Relaxed structures from a DFT study of a free-standing (011) film of 8 cation layers cut from monoclinic (P21/c) HfO2; with 2 × (O replaced by 2 F) on each face per 37 Å² cell

They can include metastable forms, forms that only their symmetry keeps from distorting, and reference structures, such as a clean host or a free molecule. Many lattices were held, and may come from another functional. Learned potentials proposed many of the starting structures, and made any amorphous part.

A film (8 F, 16 Hf and 28 O atoms), relaxed in r2SCAN+rVV10:
52
Lattice="5.0868 0 0 0.8486 7.3276 0 0 0 30.4" pbc="T T F"
F 2.539 4.331 6.978
F 1.443 1.141 7.106
F 3.472 0.052 8.532
F 0.568 2.998 8.713
Hf 2.2 4.451 8.825
Hf 1.697 0.967 8.97
O 1.602 6.394 8.973
O 2.893 2.587 9.552
O 3.937 4.926 9.674
Hf 5.104 6.494 10.299
O 0.18 1.14 10.499
Hf 4.566 3.119 10.628
O 1.056 4.571 10.751
O 2.539 0.159 10.864
O 3.431 3.68 12.177
O 5.711 6.543 12.321
Hf 1.352 0.681 12.402
O 0.657 2.692 12.504
Hf 1.723 4.644 12.761
O 2.915 6.205 13.307
O 3.036 1.242 13.412
Hf 4.208 2.794 13.992
O 5.254 4.742 14.229
Hf 4.627 6.775 14.279
O 0.257 0.912 14.39
O 2.475 3.753 14.549
O 3.47 7.324 15.853
O 4.839 2.836 16.012
Hf 1.318 4.301 16.124
O 5.777 6.335 16.174
Hf 0.889 0.954 16.41
O 2.06 2.507 16.99
O 3.031 4.871 17.094
Hf 4.223 6.432 17.642
O 4.44 1.057 17.899
Hf 3.745 3.068 18
O 5.322 4.533 18.081
O 1.664 0.068 18.224
O 2.558 3.592 19.538
O 4.889 6.505 19.651
Hf 0.53 0.631 19.773
O 4.917 2.609 19.904
Hf 0.84 4.583 20.103
O 2.009 6.151 20.728
O 2.205 1.162 20.846
Hf 3.398 2.783 21.432
O 4.344 4.682 21.433
Hf 3.744 6.626 21.578
F 4.529 0.752 21.69
F 1.623 3.697 21.869
F 3.633 2.601 23.298
F 3.393 6.756 23.422

A film (8 F, 16 Hf and 28 O atoms), relaxed in r2SCAN+rVV10:
52
Lattice="5.0868 0 0 0.8486 7.3276 0 0 0 30.4" pbc="T T F"
F 2.56 4.331 6.99
F 1.43 1.144 7.115
F 3.459 0.045 8.539
F 0.558 3.003 8.719
Hf 2.192 4.45 8.831
Hf 1.688 0.966 8.978
O 1.591 6.393 8.982
O 2.887 2.586 9.551
O 3.921 4.927 9.694
Hf 5.094 6.493 10.308
O 0.171 1.139 10.505
Hf 4.556 3.116 10.636
O 1.045 4.568 10.761
O 2.535 0.17 10.873
O 3.413 3.657 12.183
O 5.699 6.541 12.332
Hf 1.341 0.675 12.411
O 0.645 2.685 12.515
Hf 1.715 4.638 12.769
O 2.915 6.197 13.292
O 3.014 1.236 13.44
Hf 4.196 2.781 13.998
O 5.244 4.73 14.237
Hf 4.617 6.767 14.287
O 0.242 0.9 14.404
O 2.48 3.77 14.56
O 3.419 7.275 15.85
O 4.823 2.815 16.023
Hf 1.293 4.283 16.127
O 5.743 6.325 16.186
Hf 0.876 0.938 16.443
O 2.065 2.491 16.96
O 2.977 4.85 17.157
Hf 4.164 6.406 17.635
O 4.384 1.026 17.923
Hf 3.747 3.051 18.001
O 5.326 4.498 18.057
O 1.655 0.117 18.27
O 2.588 3.462 19.586
O 4.844 6.395 19.613
Hf 0.33 0.581 19.793
O 4.977 2.635 19.861
Hf 0.903 4.533 20.081
O 2.061 6.152 20.646
F 1.93 1.21 21.046
O 4.26 0.786 21.516
Hf 3.516 2.761 21.5
O 4.446 4.647 21.479
Hf 3.779 6.547 21.618
F 1.702 3.673 21.875
F 3.715 2.742 23.375
F 3.214 6.629 23.41
